Relaxed structures: P63/mmc Lu(0001) on Fm-3m Au(111)

3 cells of Lu(0001) on 4 of Au(111), with [01-10] along [10-1]; the film is strained by −4.1% and −4.1% in the plane and +2.6% along its normal. The learned potential PET-MAD placed the film on the substrate, for up to three pairs of terminations. DFT then relaxed up to 6 Å on each side of the interface, with the rest of the substrate held and the rest of the film rigid, and the same atoms of each slab alone.

The interface (Au20Lu15), relaxed in r2SCAN+rVV10:
35
Lattice="5.8147 0 0 -2.9074 5.0357 0 0 0 38.4" pbc="T T F"
Au 0.001 1.676 7.621
Au 2.909 1.676 7.621
Au -1.452 4.194 7.621
Au 1.455 4.194 7.621
Au 1.454 2.514 10.049
Au 4.361 2.514 10.049
Au 0 5.032 10.049
Au 2.908 5.032 10.049
Au 1.454 0.839 12.42
Au 4.361 0.839 12.42
Au 0 3.357 12.42
Au 2.907 3.357 12.42
Au 0.013 1.659 14.78
Au 2.908 1.65 14.786
Au -1.448 4.232 14.757
Au 1.465 4.176 14.835
Au -1.436 2.591 17.026
Au 1.485 2.251 17.317
Au 0.141 4.919 17.401
Au 2.878 4.938 17.412
Lu 4.463 1.826 19.631
Lu 1.548 0.241 19.743
Lu 1.544 3.608 19.722
Lu 5.409 0.207 22.513
Lu 2.52 1.88 22.469
Lu -0.405 3.544 22.468
Lu 1.563 0.239 25.244
Lu 4.47 1.918 25.244
Lu 1.563 3.596 25.244
Lu 5.437 0.23 28.047
Lu 2.529 1.908 28.047
Lu -0.378 3.587 28.047
Lu 1.558 0.22 30.762
Lu 4.465 1.899 30.762
Lu 1.558 3.578 30.762

The strained slab of P63/mmc Lu(0001) alone (Lu15), relaxed in r2SCAN+rVV10:
15
Lattice="5.8147 0 0 -2.9074 5.0357 0 0 0 25.6" pbc="T T F"
Lu 1.537 0.244 7.18
Lu 4.444 1.922 7.18
Lu 1.537 3.601 7.18
Lu 5.419 0.253 9.989
Lu 2.512 1.931 9.989
Lu -0.396 3.61 9.989
Lu 1.544 0.258 12.802
Lu 4.452 1.936 12.802
Lu 1.544 3.615 12.802
Lu 5.418 0.248 15.605
Lu 2.511 1.927 15.605
Lu -0.396 3.605 15.605
Lu 1.54 0.238 18.32
Lu 4.447 1.917 18.32
Lu 1.54 3.596 18.32
